Relaxed structures from a DFT study of a Si vacancy near the interface of SiO2 on 4H-SiC(11-20)

They can include metastable forms and reference structures, such as a clean host or a free molecule. Learned potentials proposed many of the starting structures, and made any amorphous part.

A periodic cell (C80H4O57Si105), relaxed in r2SCAN:
246
Lattice="10.6618 0 0 0 10.0772 0 0.455 0.5969 26.1351" pbc="T T T"
O 10.345 7.061 0.48
Si 2.662 0.088 0.559
C 2.757 2.019 0.569
C 8.098 2.08 0.553
C 0.889 9.351 0.608
C 6.431 9.507 0.593
Si 0.962 2.558 0.732
C 0.907 4.486 0.743
Si 4.572 5.167 0.724
C 4.586 7.064 0.683
Si 6.402 7.619 0.692
Si 8.131 0.143 0.811
Si 6.324 2.722 0.773
C 6.345 4.607 0.819
Si 9.927 5.316 0.765
Si 1.281 7.587 0.816
Si 5.394 0.136 2.133
Si 8.989 2.698 2.144
C 3.589 9.589 2.139
C 0.064 1.953 2.215
C 5.422 2.025 2.232
Si 3.655 2.632 2.17
C 3.658 4.522 2.221
C 9.021 4.627 2.228
Si 10.69 10.1 2.202
Si 1.888 5.114 2.277
Si 7.258 5.266 2.313
C 1.942 6.989 2.336
C 7.366 7.158 2.253
Si 3.705 7.691 2.254
C 8.937 9.459 2.321
C 8.613 7.971 2.853
Si 2.745 0.139 3.724
C 2.748 2.036 3.72
C 8.094 2.067 3.709
C 9.761 7.171 3.674
C 0.976 9.577 3.738
C 6.271 9.625 3.711
Si 8.071 0.12 3.779
Si 0.96 2.638 3.764
Si 6.318 2.671 3.768
C 0.961 4.539 3.785
C 6.326 4.569 3.791
Si 4.55 5.193 3.773
Si 9.854 5.252 3.772
C 4.579 7.09 3.77
Si 0.923 7.7 3.769
Si 6.406 7.754 3.76
Si 5.405 0.158 5.273
Si 10.738 0.15 5.298
C 10.748 2.043 5.303
C 5.418 2.053 5.301
Si 3.641 2.67 5.279
Si 8.973 2.686 5.274
C 3.644 4.56 5.299
C 8.98 4.58 5.302
Si 1.862 5.183 5.315
Si 7.198 5.202 5.332
C 1.833 7.077 5.298
C 7.189 7.084 5.323
Si 3.635 7.706 5.282
Si 8.935 7.753 5.254
C 3.629 9.597 5.274
C 8.964 9.631 5.326
Si 8.081 0.169 6.845
C 2.753 2.05 6.822
C 8.083 2.065 6.828
Si 0.975 2.675 6.846
Si 6.305 2.678 6.846
Si 4.533 5.195 6.843
Si 9.864 5.214 6.841
C 4.521 7.09 6.828
C 9.853 7.103 6.828
Si 0.963 7.712 6.844
Si 6.302 7.717 6.836
C 0.974 9.603 6.835
C 6.3 9.609 6.823
Si 2.75 10.23 6.825
C 0.978 4.562 6.853
C 6.307 4.563 6.858
C 5.419 2.053 8.388
C 10.749 2.056 8.394
Si 3.641 2.675 8.368
Si 8.973 2.686 8.374
C 3.648 4.564 8.383
C 8.981 4.573 8.379
Si 1.873 5.198 8.389
Si 7.204 5.202 8.386
C 1.87 7.094 8.38
C 7.2 7.096 8.375
Si 3.645 7.714 8.367
Si 8.979 7.72 8.368
C 3.64 9.603 8.369
C 8.969 9.611 8.381
Si 5.417 10.236 8.372
Si 10.747 10.238 8.38
C 2.752 2.05 9.902
C 8.085 2.059 9.918
Si 0.977 2.682 9.941
Si 6.308 2.68 9.932
C 0.993 4.57 9.936
C 6.323 4.569 9.93
Si 4.547 5.196 9.921
Si 9.879 5.204 9.911
C 4.55 7.09 9.897
C 9.881 7.098 9.912
Si 0.991 7.721 9.921
Si 6.327 7.721 9.911
C 0.975 9.613 9.926
C 6.307 9.611 9.916
Si 2.754 10.233 9.912
Si 8.087 10.239 9.917
Si 3.636 2.673 11.434
C 7.245 7.099 11.443
Si 3.671 7.706 11.431
C 5.412 2.06 11.481
C 10.742 2.074 11.51
Si 8.971 2.686 11.455
C 3.665 4.556 11.463
C 9.003 4.574 11.45
Si 1.898 5.203 11.473
Si 7.224 5.202 11.46
C 1.896 7.097 11.456
Si 9.018 7.729 11.453
C 3.645 9.596 11.455
C 8.975 9.616 11.455
Si 5.41 10.245 11.456
Si 10.751 10.25 11.473
C 2.709 2.03 12.922
C 4.621 7.032 12.91
C 8.054 2.042 12.989
Si 6.301 2.683 13.036
C 6.351 4.567 13.021
Si 4.57 5.155 13.008
Si 9.925 5.227 12.964
C 9.928 7.109 13.001
Si 1.05 7.738 13.014
Si 6.357 7.735 12.959
C 0.973 9.614 13.014
C 6.277 9.625 12.992
Si 2.74 10.226 12.994
Si 8.057 10.222 12.988
Si 0.991 2.719 13.062
C 1.056 4.617 13.052
Si 3.542 2.59 14.447
Si 8.945 2.727 14.432
Si 3.846 7.675 14.421
C 9.015 4.607 14.474
Si 7.268 5.3 14.493
C 2.056 7.203 14.546
C 7.242 7.161 14.509
Si 9.001 7.699 14.526
C 3.701 9.517 14.489
C 8.964 9.554 14.47
Si 10.673 10.21 14.518
C 5.331 2.035 14.569
C 10.689 2.029 14.587
C 3.703 4.495 14.607
Si 1.968 5.322 14.607
Si 5.428 10.218 14.587
H 8.472 9.93 15.375
H 2.845 2.076 15.642
O 0.937 5.048 15.836
O 4.761 7.27 15.763
O 3.038 9.48 15.816
O 6.187 9.474 15.849
O 5.456 2.688 15.883
O 6.43 5.003 15.864
Si 9.991 5.308 15.914
O 9.685 6.92 15.853
O 0.536 9.457 15.875
O 8.406 2.339 15.951
O 0.297 2.426 15.999
Si 4.984 4.281 15.997
Si 6.303 7.829 16
Si 1.766 8.405 15.973
Si 9.634 2.802 16.933
O 9.564 4.421 17.219
O 1.679 7.621 17.378
O 4.419 4.616 17.462
O 7.009 7.535 17.455
O 9.6 2.052 18.329
Si 7.299 8.153 18.949
Si 4.667 4.293 19.014
Si 1.845 7.836 18.966
O 8.756 8.889 19.033
O 3.444 8.044 19.165
O 5.995 9.094 19.197
O 4.176 2.804 19.318
O 6.227 4.387 19.419
O 0.779 8.99 19.397
O 3.783 10.431 19.628
Si 4.517 9.037 19.847
Si 9.351 2.152 19.915
O 3.833 5.314 19.919
O 1.523 6.548 19.907
Si 9.983 9.268 20.055
Si 3.406 1.759 20.244
O 1.824 2.058 20.221
O 7.374 7.124 20.198
O 7.818 2.479 20.268
O 9.792 0.727 20.491
O 10.259 3.283 20.626
Si 6.956 3.76 20.727
Si 2.58 5.731 20.833
Si 1.056 3.034 21.255
O 1.817 4.445 21.428
O 7.873 4.899 21.4
O 4.684 8.654 21.407
O 9.961 8.519 21.488
Si 7.403 6.418 21.657
O 3.807 1.785 21.806
O 5.863 3.337 21.826
O 3.202 6.581 22.07
O 5.888 6.454 22.244
Si 4.575 7.386 22.399
Si 5.08 2.224 22.679
O 0.983 2.338 22.731
O 8.41 7.035 22.783
O 6.025 0.948 22.937
Si 9.241 8.428 22.926
O 8.149 9.579 23.215
Si 7.275 0.664 23.917
O 8.184 2.011 23.948
O 4.558 7.929 23.914
O 4.558 2.833 24.07
Si 0.87 3.144 24.125
O 10.074 3.839 24.118
O 10.429 8.495 24.089
O 2.248 3.999 24.317
O 7.642 4.554 24.473
Si 8.684 3.292 24.793
Si 3.639 3.616 25.127
O 6.532 10.454 25.349
O 7.411 7.436 25.431
Si 4.069 8.343 25.373
O 0.775 2.359 25.549
O 4.322 5.043 25.544
Si 7.755 5.824 25.508
O 3.858 9.973 25.453
O 2.56 7.71 25.621
Si 10.624 9.18 25.557
H 6.035 2.899 25.722
O 9.38 5.834 25.664
O 9.335 10.107 25.657
H 1.904 5.452 26.006

A periodic cell (C80H4O57Si105, charge -4), relaxed in r2SCAN:
246
Lattice="10.6618 0 0 0 10.0772 0 0.455 0.5969 26.1351" pbc="T T T"
C 8.103 2.126 0.48
C 10.147 7.163 0.529
Si 2.797 0.166 0.621
C 2.835 2.102 0.587
C 4.568 7.106 0.64
C 6.436 9.519 0.622
Si 8.154 0.19 0.72
Si 4.595 5.223 0.732
Si 6.395 7.609 0.724
C 1.095 9.525 0.735
Si 1.029 2.681 0.813
Si 6.344 2.72 0.765
C 0.931 4.551 0.802
C 6.327 4.57 0.817
Si 9.9 5.442 0.82
Si 1.145 7.649 0.82
Si 9.03 2.714 2.139
Si 0.093 0.144 2.206
Si 5.468 0.144 2.155
Si 3.721 2.687 2.188
C 3.695 4.569 2.247
C 7.092 7.028 2.241
Si 3.72 7.713 2.245
C 3.681 9.626 2.192
C 9.023 9.832 2.189
C 5.477 2.037 2.265
C 0.158 2.066 2.277
C 9.021 4.609 2.292
Si 1.909 5.184 2.288
Si 7.249 5.262 2.314
C 1.986 7.047 2.342
Si 2.795 0.16 3.734
Si 8.159 0.166 3.68
C 2.814 2.057 3.748
Si 6.408 7.712 3.714
C 6.362 9.613 3.725
C 8.129 2.092 3.755
Si 1.029 2.691 3.78
Si 6.371 2.688 3.787
C 1.036 4.552 3.825
C 6.344 4.558 3.834
Si 4.596 5.226 3.778
Si 9.917 5.251 3.807
C 4.592 7.118 3.81
Si 0.997 7.697 3.798
C 1.034 9.605 3.766
C 10.031 7.02 3.969
Si 0.129 0.158 5.275
Si 5.478 0.16 5.257
C 0.133 2.057 5.331
C 5.466 2.053 5.332
Si 3.697 2.689 5.279
Si 9.013 2.697 5.278
C 3.691 4.576 5.329
Si 1.913 5.226 5.317
Si 7.256 5.209 5.315
C 7.259 7.098 5.323
Si 3.701 7.728 5.309
Si 9.05 7.713 5.255
C 3.697 9.619 5.303
C 9.02 9.618 5.294
C 9.015 4.562 5.354
C 1.957 7.112 5.368
Si 2.798 0.168 6.815
Si 8.14 0.162 6.806
C 2.796 2.065 6.844
Si 1.017 2.694 6.839
Si 6.359 2.686 6.84
Si 4.588 5.21 6.838
Si 9.908 5.231 6.835
Si 1.019 7.723 6.842
Si 6.378 7.721 6.822
C 6.36 9.612 6.839
C 8.129 2.056 6.857
C 1.023 4.58 6.879
C 6.357 4.573 6.881
C 4.604 7.102 6.866
C 9.906 7.117 6.907
C 1.024 9.617 6.857
C 5.461 2.062 8.406
C 10.79 2.067 8.415
Si 3.684 2.687 8.36
Si 9.015 2.692 8.37
C 3.692 4.575 8.402
C 9.026 4.579 8.407
Si 1.916 5.212 8.385
Si 7.253 5.21 8.382
C 1.924 7.106 8.412
C 7.257 7.104 8.402
Si 3.7 7.723 8.362
Si 9.032 7.731 8.392
C 3.69 9.614 8.385
C 9.017 9.621 8.395
Si 5.468 10.243 8.356
Si 10.793 10.248 8.369
C 2.79 2.059 9.915
C 8.121 2.067 9.94
Si 1.015 2.692 9.935
Si 6.346 2.688 9.927
C 6.362 4.576 9.948
Si 4.587 5.205 9.915
Si 9.918 5.212 9.913
C 4.595 7.099 9.916
Si 1.036 7.729 9.921
Si 6.371 7.727 9.904
C 1.016 9.623 9.942
C 6.349 9.618 9.929
Si 2.795 10.242 9.902
Si 8.128 10.249 9.905
C 1.032 4.579 9.955
C 9.928 7.105 9.955
Si 3.669 2.68 11.429
Si 3.708 7.713 11.424
Si 5.447 10.251 11.447
C 5.445 2.067 11.495
C 10.774 2.082 11.524
Si 9.003 2.693 11.458
C 3.698 4.563 11.474
C 9.037 4.581 11.471
Si 1.931 5.211 11.47
Si 7.26 5.208 11.458
C 1.934 7.105 11.475
C 7.284 7.105 11.458
Si 9.055 7.737 11.462
C 3.681 9.604 11.466
C 9.009 9.625 11.468
Si 10.786 10.258 11.466
C 2.736 2.036 12.927
C 4.653 7.037 12.913
C 8.084 2.049 13.011
Si 6.33 2.689 13.037
C 6.38 4.572 13.032
Si 4.599 5.16 13.002
Si 9.951 5.233 12.97
C 9.957 7.116 13.026
Si 1.077 7.745 13.009
Si 6.388 7.74 12.951
C 1.002 9.621 13.021
C 6.308 9.631 12.997
Si 2.768 10.232 12.986
Si 8.088 10.229 12.987
Si 1.018 2.725 13.059
C 1.083 4.623 13.062
Si 3.567 2.596 14.441
Si 8.974 2.734 14.448
Si 3.861 7.681 14.401
C 9.038 4.614 14.491
Si 7.286 5.303 14.498
C 2.079 7.208 14.542
C 7.264 7.163 14.51
Si 9.023 7.706 14.533
C 3.723 9.523 14.487
C 8.99 9.562 14.48
Si 10.701 10.218 14.513
C 5.355 2.041 14.573
C 10.719 2.039 14.594
C 3.727 4.5 14.602
Si 1.992 5.327 14.599
Si 5.451 10.222 14.577
H 8.501 9.94 15.385
H 2.88 2.09 15.646
O 4.761 7.269 15.748
O 0.962 5.063 15.837
O 3.061 9.48 15.819
O 6.199 9.471 15.845
O 5.477 2.695 15.893
O 6.439 5.009 15.87
Si 10.015 5.32 15.918
O 9.697 6.929 15.873
O 0.564 9.47 15.875
O 8.453 2.348 15.98
O 0.34 2.434 16.008
Si 4.99 4.287 15.996
Si 6.301 7.822 15.973
Si 1.786 8.405 15.962
Si 9.688 2.815 16.954
O 9.605 4.436 17.229
O 1.655 7.598 17.347
O 4.367 4.624 17.435
O 6.955 7.487 17.423
O 9.692 2.085 18.356
Si 1.737 7.826 18.945
Si 7.183 8.137 18.91
O 8.614 8.916 18.933
Si 4.567 4.318 19.006
O 5.872 9.07 19.111
O 3.308 8.117 19.175
O 3.952 2.885 19.323
O 6.138 4.314 19.349
O 0.627 8.951 19.312
O 3.786 10.499 19.588
O 1.431 6.515 19.848
Si 4.429 9.066 19.842
Si 9.343 2.143 19.938
O 3.792 5.416 19.872
Si 9.834 9.229 19.99
O 7.225 7.093 20.123
O 7.793 2.485 20.16
Si 3.33 1.768 20.288
O 1.731 1.965 20.291
O 9.706 0.681 20.459
O 10.219 3.234 20.727
Si 6.886 3.716 20.67
Si 2.51 5.744 20.806
Si 1.031 2.988 21.345
O 1.816 4.404 21.344
O 7.759 4.897 21.308
O 9.715 8.39 21.333
O 4.609 8.674 21.383
Si 7.204 6.384 21.597
O 5.796 3.267 21.735
O 3.771 1.771 21.823
O 3.05 6.657 22.022
O 5.669 6.388 22.113
Si 4.447 7.416 22.408
Si 5.043 2.224 22.723
O 8.135 7.051 22.706
O 1.054 2.333 22.81
Si 9.012 8.414 22.813
O 5.964 0.966 23.012
O 7.99 9.635 23.026
O 8.103 2.088 23.898
O 4.49 7.972 23.89
O 10.181 8.408 23.885
Si 7.278 0.687 23.976
O 4.534 2.964 24.03
O 10.052 3.793 23.993
Si 0.865 3.184 24.203
O 2.246 4.054 24.319
O 7.592 4.607 24.392
Si 8.658 3.363 24.775
Si 3.642 3.704 25.161
Si 4.017 8.402 25.398
Si 10.298 8.978 25.439
O 9.095 10.127 25.44
O 6.491 10.462 25.374
O 4.324 5.131 25.532
Si 7.768 5.789 25.545
O 7.453 7.403 25.459
O 3.916 10.047 25.465
O 0.919 10.051 25.533
O 2.544 7.795 25.637
O 0.765 2.518 25.658
O 9.358 5.541 25.735
H 6 2.852 25.76
H 1.895 5.567 26.068

A periodic cell (C80H4O57Si105, charge -3, net moment 1 μB), relaxed in r2SCAN:
246
Lattice="10.6618 0 0 0 10.0772 0 0.455 0.5969 26.1351" pbc="T T T"
C 8.106 2.134 0.493
Si 2.815 0.171 0.615
C 2.832 2.105 0.585
C 4.568 7.106 0.641
C 10.141 7.204 0.564
C 6.435 9.524 0.609
Si 8.135 0.212 0.671
Si 4.593 5.224 0.73
Si 6.389 7.615 0.716
C 1.114 9.527 0.725
Si 1.022 2.678 0.798
Si 6.338 2.733 0.767
C 0.923 4.556 0.803
C 6.333 4.585 0.82
Si 9.9 5.458 0.827
Si 1.163 7.655 0.83
Si 9.03 2.75 2.134
Si 0.148 0.136 2.204
Si 5.467 0.147 2.154
Si 3.716 2.688 2.187
C 3.696 4.569 2.245
C 7.111 7.058 2.239
Si 3.726 7.711 2.247
C 3.687 9.625 2.191
C 9.029 9.847 2.183
C 5.474 2.039 2.26
C 0.138 2.055 2.268
C 9.023 4.629 2.293
Si 1.912 5.182 2.288
Si 7.252 5.278 2.317
C 1.992 7.046 2.348
Si 2.806 0.16 3.738
Si 8.138 0.161 3.728
C 2.811 2.056 3.743
C 8.137 2.081 3.73
Si 6.405 7.71 3.724
C 6.36 9.613 3.727
Si 1.026 2.685 3.785
Si 6.366 2.687 3.781
C 1.034 4.548 3.821
C 6.35 4.559 3.829
Si 4.594 5.22 3.781
Si 9.921 5.257 3.815
C 4.597 7.114 3.808
Si 1.005 7.69 3.808
C 1.042 9.601 3.765
C 10.028 7.031 3.961
Si 0.135 0.155 5.283
Si 5.476 0.16 5.268
C 0.136 2.053 5.329
C 5.47 2.054 5.326
Si 3.696 2.687 5.282
Si 9.02 2.691 5.28
C 3.693 4.573 5.327
C 9.016 4.558 5.348
Si 1.915 5.219 5.321
Si 7.255 5.207 5.321
C 7.261 7.096 5.322
Si 3.705 7.723 5.314
Si 9.054 7.703 5.268
C 3.699 9.616 5.302
C 9.021 9.613 5.297
C 1.959 7.107 5.367
Si 2.801 0.165 6.821
Si 8.139 0.159 6.818
C 2.799 2.061 6.841
C 8.132 2.054 6.849
Si 1.02 2.69 6.845
Si 6.359 2.684 6.844
Si 4.588 5.206 6.843
Si 9.909 5.223 6.842
Si 1.022 7.717 6.848
Si 6.379 7.717 6.828
C 6.361 9.609 6.838
C 1.025 4.576 6.876
C 6.359 4.571 6.879
C 4.605 7.099 6.864
C 9.907 7.111 6.905
C 1.024 9.613 6.854
C 5.463 2.059 8.403
C 10.793 2.063 8.412
Si 3.685 2.684 8.364
Si 9.017 2.689 8.373
C 3.693 4.572 8.4
C 9.027 4.575 8.405
Si 1.917 5.208 8.389
Si 7.254 5.207 8.387
C 1.925 7.103 8.411
C 7.258 7.101 8.401
Si 3.701 7.72 8.367
Si 9.032 7.726 8.396
C 3.69 9.611 8.384
C 9.019 9.617 8.393
Si 5.469 10.24 8.362
Si 10.795 10.244 8.375
C 2.791 2.056 9.913
C 8.123 2.064 9.936
Si 1.016 2.688 9.939
Si 6.348 2.685 9.93
C 6.363 4.573 9.946
Si 4.588 5.202 9.919
Si 9.919 5.208 9.917
C 4.595 7.096 9.915
Si 1.037 7.726 9.925
Si 6.371 7.724 9.909
C 1.017 9.62 9.94
C 6.35 9.615 9.928
Si 2.796 10.239 9.907
Si 8.128 10.246 9.909
C 1.033 4.575 9.953
C 9.928 7.102 9.952
Si 3.67 2.677 11.432
Si 3.709 7.71 11.427
C 5.447 2.064 11.492
C 10.775 2.079 11.522
Si 9.005 2.69 11.459
C 3.699 4.56 11.472
C 9.038 4.578 11.469
Si 1.932 5.208 11.473
Si 7.26 5.206 11.461
C 1.934 7.103 11.474
C 7.284 7.103 11.456
Si 9.056 7.734 11.464
C 3.682 9.601 11.465
C 9.01 9.622 11.466
Si 5.448 10.249 11.451
Si 10.786 10.256 11.469
C 2.738 2.033 12.925
C 4.653 7.035 12.913
C 8.085 2.047 13.007
Si 6.332 2.687 13.039
C 6.381 4.57 13.031
Si 4.6 5.158 13.004
Si 9.952 5.231 12.972
C 9.958 7.113 13.023
Si 1.077 7.742 13.012
Si 6.388 7.737 12.954
C 1.002 9.619 13.02
C 6.309 9.629 12.997
Si 2.769 10.23 12.989
Si 8.088 10.227 12.988
Si 1.019 2.723 13.061
C 1.084 4.621 13.06
Si 3.568 2.594 14.443
Si 8.975 2.732 14.447
Si 3.862 7.679 14.403
C 9.04 4.612 14.489
Si 7.288 5.3 14.499
C 2.079 7.206 14.542
C 7.265 7.161 14.509
Si 9.024 7.703 14.535
C 3.724 9.52 14.488
C 8.99 9.559 14.479
Si 10.701 10.216 14.514
C 5.356 2.039 14.574
C 10.72 2.037 14.594
C 3.727 4.497 14.6
Si 1.993 5.324 14.601
Si 5.452 10.22 14.58
H 8.501 9.937 15.383
H 2.877 2.086 15.644
O 4.762 7.265 15.748
O 0.963 5.059 15.837
O 3.062 9.477 15.819
O 6.2 9.468 15.845
O 5.474 2.693 15.892
O 6.44 5.006 15.869
Si 10.016 5.317 15.919
O 9.699 6.927 15.87
O 0.564 9.468 15.874
O 8.451 2.345 15.976
O 0.338 2.431 16.007
Si 4.99 4.286 15.995
Si 6.301 7.819 15.974
Si 1.785 8.404 15.964
Si 9.684 2.811 16.952
O 9.603 4.432 17.228
O 4.364 4.629 17.431
O 6.956 7.483 17.424
O 1.653 7.599 17.35
O 9.681 2.08 18.354
Si 1.729 7.831 18.947
Si 7.182 8.135 18.908
O 8.61 8.918 18.936
Si 4.562 4.328 19.001
O 5.869 9.063 19.115
O 3.299 8.125 19.185
O 3.945 2.896 19.323
O 6.132 4.326 19.35
O 0.622 8.957 19.315
O 3.797 10.507 19.596
Si 4.427 9.068 19.844
Si 9.332 2.143 19.933
O 3.787 5.425 19.87
O 1.422 6.521 19.853
Si 9.829 9.235 19.989
O 7.231 7.095 20.127
O 7.782 2.485 20.163
Si 3.32 1.776 20.278
O 1.72 1.967 20.279
O 9.696 0.685 20.467
O 10.207 3.237 20.724
Si 6.88 3.722 20.665
Si 2.503 5.747 20.802
Si 1.022 2.992 21.329
O 1.811 4.405 21.343
O 7.756 4.894 21.317
O 9.712 8.398 21.338
O 4.605 8.676 21.389
Si 7.203 6.384 21.595
O 5.788 3.277 21.734
O 3.744 1.792 21.823
O 3.046 6.651 22.027
O 5.67 6.389 22.118
Si 4.443 7.412 22.401
Si 5.024 2.235 22.706
O 8.133 7.047 22.715
O 1.042 2.338 22.801
Si 9.008 8.41 22.809
O 5.941 0.968 22.989
O 7.987 9.632 23.041
Si 7.246 0.693 23.943
O 8.09 2.084 23.902
O 4.487 7.961 23.892
O 10.176 8.397 23.892
O 4.537 2.957 24.036
O 10.048 3.799 24.003
Si 0.864 3.182 24.19
O 2.242 4.055 24.323
O 7.596 4.606 24.409
Si 8.654 3.358 24.762
Si 3.642 3.706 25.153
Si 4.017 8.395 25.391
Si 10.319 8.987 25.425
O 9.129 10.142 25.443
O 6.494 10.473 25.363
O 4.325 5.131 25.532
Si 7.774 5.802 25.542
O 7.456 7.416 25.461
O 0.946 10.05 25.526
O 3.923 10.041 25.464
O 0.759 2.514 25.648
O 2.541 7.79 25.645
O 9.368 5.58 25.732
H 6.008 2.866 25.754
H 1.894 5.561 26.066

A periodic cell (C80H4O57Si105, charge -2), relaxed in r2SCAN:
246
Lattice="10.6618 0 0 0 10.0772 0 0.455 0.5969 26.1351" pbc="T T T"
C 8.052 2.277 0.465
Si 2.863 0.143 0.608
C 2.741 2.072 0.602
C 4.599 7.127 0.644
Si 8.276 0.422 0.694
Si 6.28 2.801 0.745
Si 4.575 5.237 0.729
Si 6.426 7.682 0.737
C 1.244 9.398 0.665
C 6.575 9.598 0.673
Si 0.858 2.502 0.812
C 6.323 4.65 0.816
C 10.209 7.392 0.794
Si 1.354 7.532 0.75
C 0.818 4.475 0.864
Si 9.867 5.538 0.934
Si 8.899 2.872 2.146
Si 10.697 9.167 2.091
Si 5.515 0.179 2.161
C 9.445 0.408 2.195
C 5.444 2.067 2.243
Si 3.663 2.664 2.181
C 3.683 4.544 2.242
C 7.169 7.112 2.239
C 3.743 9.609 2.174
C 10.466 1.878 2.254
C 8.966 4.708 2.332
Si 1.897 5.102 2.297
Si 7.201 5.332 2.334
C 2.042 6.971 2.349
Si 3.769 7.7 2.25
Si 2.795 0.107 3.692
Si 8.227 0.309 3.721
C 2.736 2.007 3.715
Si 6.444 7.74 3.722
C 1.066 9.447 3.734
C 6.45 9.651 3.694
C 8.062 2.183 3.76
Si 0.912 2.565 3.763
Si 6.302 2.723 3.792
C 0.985 4.47 3.811
C 6.317 4.588 3.832
Si 4.569 5.217 3.786
Si 9.905 5.257 3.84
C 4.628 7.115 3.805
C 10.058 7.057 3.933
Si 1.095 7.581 3.878
Si 5.497 0.159 5.247
Si 0.148 10.169 5.248
C 0.098 1.997 5.332
C 5.429 2.047 5.316
Si 3.649 2.65 5.269
Si 8.993 2.707 5.299
C 3.679 4.535 5.317
Si 1.904 5.136 5.332
Si 7.241 5.214 5.328
C 7.277 7.102 5.314
Si 3.729 7.698 5.316
Si 9.064 7.711 5.263
C 3.711 9.593 5.271
C 9.029 9.618 5.268
C 9.01 4.571 5.363
C 1.996 7.018 5.398
C 2.78 2.034 6.833
C 8.112 2.048 6.845
Si 1 2.649 6.846
Si 6.336 2.673 6.84
Si 4.577 5.183 6.841
Si 6.387 7.71 6.827
C 1.038 9.577 6.827
C 6.364 9.602 6.821
Si 2.81 10.215 6.805
Si 8.142 10.231 6.807
C 1.009 4.536 6.881
C 6.35 4.56 6.872
Si 9.904 5.209 6.86
C 4.616 7.079 6.858
C 9.915 7.1 6.889
Si 1.037 7.683 6.855
C 5.453 2.043 8.394
C 10.781 2.035 8.407
Si 3.674 2.662 8.36
Si 9.006 2.671 8.375
C 3.687 4.55 8.393
C 9.02 4.559 8.405
Si 1.912 5.18 8.393
Si 7.246 5.192 8.389
C 1.928 7.076 8.41
C 7.26 7.087 8.392
Si 3.706 7.699 8.366
Si 9.034 7.711 8.389
C 3.692 9.59 8.37
C 9.019 9.6 8.374
Si 5.468 10.225 8.355
Si 10.798 10.218 8.361
C 2.785 2.036 9.905
C 8.116 2.047 9.928
Si 1.01 2.666 9.938
Si 6.34 2.668 9.927
C 1.028 4.554 9.95
C 6.359 4.557 9.94
Si 4.583 5.183 9.918
Si 9.915 5.191 9.92
C 4.595 7.077 9.909
C 9.928 7.085 9.941
Si 1.038 7.706 9.926
Si 6.371 7.708 9.906
C 1.017 9.598 9.926
C 6.349 9.599 9.915
Si 2.795 10.219 9.9
Si 8.128 10.229 9.901
Si 3.666 2.66 11.429
C 7.282 7.087 11.449
Si 3.708 7.693 11.426
Si 5.445 10.233 11.444
C 5.442 2.048 11.484
C 10.771 2.06 11.516
Si 9.001 2.673 11.456
C 3.696 4.542 11.468
C 9.034 4.561 11.465
Si 1.929 5.189 11.474
Si 7.257 5.189 11.46
C 1.933 7.084 11.47
Si 9.054 7.717 11.459
C 3.68 9.584 11.455
C 9.009 9.604 11.453
Si 10.785 10.237 11.462
C 2.735 2.017 12.921
C 4.651 7.019 12.91
C 8.081 2.03 12.997
Si 6.328 2.671 13.034
C 6.378 4.554 13.026
Si 4.597 5.141 13.005
Si 9.95 5.214 12.97
C 9.957 7.097 13.014
Si 1.077 7.725 13.011
Si 6.386 7.722 12.95
C 1 9.602 13.011
C 6.306 9.613 12.988
Si 2.767 10.214 12.984
Si 8.085 10.21 12.98
Si 1.016 2.707 13.06
C 1.082 4.604 13.058
Si 3.565 2.579 14.441
Si 8.969 2.716 14.438
Si 3.862 7.663 14.406
C 9.037 4.596 14.483
Si 7.286 5.285 14.496
C 7.264 7.146 14.503
C 2.078 7.19 14.544
Si 9.024 7.687 14.528
C 3.722 9.505 14.483
C 8.988 9.543 14.467
Si 10.697 10.202 14.507
C 5.353 2.025 14.569
C 10.713 2.021 14.59
C 3.725 4.483 14.602
Si 1.991 5.309 14.604
Si 5.449 10.207 14.574
H 8.498 9.923 15.371
H 2.871 2.068 15.639
O 4.768 7.255 15.749
O 0.959 5.04 15.837
O 3.06 9.465 15.814
O 6.203 9.459 15.836
O 5.473 2.677 15.887
O 6.441 4.992 15.866
Si 10.013 5.3 15.916
O 9.7 6.91 15.861
O 0.56 9.457 15.866
O 8.434 2.33 15.96
O 0.321 2.412 16.007
Si 4.993 4.27 15.998
Si 6.308 7.812 15.972
Si 1.781 8.395 15.964
Si 9.66 2.794 16.944
O 9.591 4.415 17.223
O 4.385 4.612 17.442
O 6.983 7.495 17.42
O 1.641 7.608 17.36
O 9.625 2.06 18.346
Si 7.2 8.14 18.907
Si 4.574 4.329 19.015
Si 1.734 7.839 18.954
O 8.63 8.919 18.986
O 5.884 9.067 19.111
O 3.31 8.119 19.18
O 3.969 2.895 19.351
O 6.138 4.337 19.395
O 0.638 8.967 19.354
O 3.791 10.504 19.597
Si 4.437 9.069 19.829
Si 9.317 2.151 19.93
O 3.784 5.427 19.872
O 1.422 6.531 19.863
Si 9.85 9.252 20.032
O 7.245 7.087 20.117
O 7.772 2.481 20.217
Si 3.325 1.772 20.285
O 1.726 1.979 20.286
O 9.71 0.709 20.489
O 10.207 3.27 20.673
Si 6.88 3.729 20.709
Si 2.506 5.758 20.804
Si 1.009 3.018 21.304
O 1.813 4.42 21.359
O 7.772 4.899 21.355
O 9.755 8.452 21.416
O 4.627 8.68 21.377
Si 7.207 6.392 21.586
O 3.75 1.772 21.833
O 5.793 3.293 21.794
O 3.053 6.664 22.032
O 5.669 6.367 22.087
Si 4.463 7.409 22.374
Si 5.003 2.244 22.732
O 8.089 7.109 22.718
O 0.97 2.374 22.784
Si 9.007 8.432 22.859
O 5.94 0.991 23.053
O 8.06 9.705 23.132
O 8.104 2.174 23.894
O 4.573 7.959 23.868
Si 7.27 0.776 23.964
O 10.127 8.32 24.007
O 4.47 2.941 24.062
O 10.049 3.918 24.06
Si 0.823 3.197 24.177
O 2.189 4.066 24.359
O 7.625 4.733 24.418
Si 8.636 3.458 24.751
Si 3.581 3.698 25.179
Si 4.086 8.377 25.353
Si 10.389 9.04 25.444
O 1.124 9.919 25.432
O 3.986 10.021 25.442
O 6.633 10.589 25.441
O 7.454 7.522 25.459
O 9.307 10.268 25.536
O 0.69 2.415 25.583
O 4.289 5.115 25.559
Si 7.781 5.915 25.558
O 2.631 7.637 25.555
H 5.942 2.963 25.729
O 9.39 5.821 25.765
H 1.787 5.385 26.086
